Relaxed surfaces of YAlGa2 (P-3m1)

Miller indices refer to the conventional cell with roughly a = 6.0 Å, c = 7.4 Å. A slab's termination, or an adsorbate's site, needn't be the most stable one. Unless it was free, the lattice is the bulk crystal's, which may come from another functional.

A (0001) slab (6 Al, 12 Ga and 6 Y atoms), relaxed in RPBE:
24
Lattice="6.1025 0 0 -3.0512 5.2849 0 0 0 27.9078" pbc="T T F"
Ga 0 1.88 7.64
Ga -1.423 4.345 7.64
Ga 1.423 4.345 7.64
Y 3.051 1.762 7.715
Y 0 0 10.208
Al -1.478 2.67 10.159
Al 1.478 2.67 10.159
Al 0 5.23 10.159
Ga 1.555 0.898 12.624
Ga 4.547 0.898 12.624
Ga 3.051 3.489 12.624
Y 0 3.523 12.756
Y 3.051 1.762 15.152
Ga 0 1.796 15.284
Ga -1.496 4.387 15.284
Ga 1.496 4.387 15.284
Y 0 0 17.7
Al 3.051 0.055 17.749
Al 1.573 2.615 17.749
Al 4.529 2.615 17.749
Y 0 3.523 20.193
Ga 1.628 0.94 20.268
Ga 4.474 0.94 20.268
Ga 3.051 3.405 20.268

A (0001) slab with H added as an adsorbate (6 Al, 12 Ga, 1 H and 6 Y atoms), relaxed in RPBE with the first 12 atoms held:
25
Lattice="6.1025 0 0 -3.0512 5.2849 0 0 0 27.9078" pbc="T T F"
Ga 0 1.88 6.39
Ga -1.423 4.345 6.39
Ga 1.423 4.345 6.39
Y 3.051 1.762 6.465
Al -1.478 2.67 8.909
Al 1.478 2.67 8.909
Al 0 5.23 8.909
Y 0 0 8.958
Ga 1.555 0.898 11.374
Ga 4.547 0.898 11.374
Ga 3.051 3.489 11.374
Y 0 3.523 11.506
Ga 0.002 1.723 13.942
Y 3.049 1.751 13.892
Ga -1.515 4.378 13.988
Ga 1.457 4.364 14.025
Al -1.466 2.715 16.346
Al 1.481 2.634 16.416
Y 3.015 5.267 16.412
Al 3.034 0.185 16.537
Ga 3.101 3.289 18.811
Y 0.022 3.65 18.928
Ga 1.458 1.012 18.972
Ga 4.623 1.031 18.963
H 0.992 5.268 20.157

A (0001) slab with H added as an adsorbate (6 Al, 12 Ga, 1 H and 6 Y atoms), relaxed in RPBE with the first 12 atoms held:
25
Lattice="6.1025 0 0 -3.0512 5.2849 0 0 0 27.9078" pbc="T T F"
Ga 0 1.88 6.39
Ga -1.423 4.345 6.39
Ga 1.423 4.345 6.39
Y 3.051 1.762 6.465
Al -1.478 2.67 8.909
Al 1.478 2.67 8.909
Al 0 5.23 8.909
Y 0 0 8.958
Ga 1.555 0.898 11.374
Ga 4.547 0.898 11.374
Ga 3.051 3.489 11.374
Y 0 3.523 11.506
Y 3.038 1.754 13.902
Ga -0.011 1.748 13.951
Ga -1.543 4.401 13.951
Ga 1.458 4.365 14.015
Al -1.483 2.667 16.351
Y 3.035 5.275 16.382
Al 3.038 0.061 16.496
Al 1.572 2.6 16.496
Y -0.052 3.493 18.93
Ga 1.542 0.89 18.98
Ga 4.411 0.933 18.967
Ga 3.013 3.354 18.967
H 1.696 4.502 19.838

A (0001) slab with CO added as an adsorbate (6 Al, 1 C, 12 Ga, 1 O and 6 Y atoms), relaxed in RPBE with the first 12 atoms held:
26
Lattice="6.1025 0 0 -3.0512 5.2849 0 0 0 27.9078" pbc="T T F"
Ga 0 1.88 6.39
Ga -1.423 4.345 6.39
Ga 1.423 4.345 6.39
Y 3.051 1.762 6.465
Al -1.478 2.67 8.909
Al 1.478 2.67 8.909
Al 0 5.23 8.909
Y 0 0 8.958
Ga 1.555 0.898 11.374
Ga 4.547 0.898 11.374
Ga 3.051 3.489 11.374
Y 0 3.523 11.506
Y 3.051 1.762 13.866
Ga 0 1.798 14.007
Ga -1.495 4.387 14.005
Ga 1.494 4.386 14.007
Y 0 0 16.441
Al 3.052 0.052 16.418
Al 1.572 2.615 16.419
Al 4.532 2.616 16.418
Y 0 3.523 18.877
Ga 1.639 0.945 18.959
Ga 4.465 0.945 18.96
Ga 3.052 3.393 18.959
C 0.001 3.523 21.374
O 0.002 3.522 22.523

A (0001) slab with CO added as an adsorbate (6 Al, 1 C, 12 Ga, 1 O and 6 Y atoms), relaxed in RPBE with the first 12 atoms held:
26
Lattice="6.1025 0 0 -3.0512 5.2849 0 0 0 27.9078" pbc="T T F"
Ga 0 1.88 6.39
Ga -1.423 4.345 6.39
Ga 1.423 4.345 6.39
Y 3.051 1.762 6.465
Al -1.478 2.67 8.909
Al 1.478 2.67 8.909
Al 0 5.23 8.909
Y 0 0 8.958
Ga 1.555 0.898 11.374
Ga 4.547 0.898 11.374
Ga 3.051 3.489 11.374
Y 0 3.523 11.506
Ga 0 1.69 13.921
Y 3.051 1.756 13.88
Ga -1.47 4.351 14.017
Ga 1.47 4.351 14.017
Y 0 0.003 16.416
Al 3.051 0.045 16.449
Al 1.53 2.634 16.443
Al 4.573 2.634 16.443
Ga 3.051 3.328 18.784
Ga 1.623 0.817 18.99
Ga 4.479 0.817 18.99
Y 0 3.463 18.996
C 0 1.286 20.465
O 0 2.282 21.177
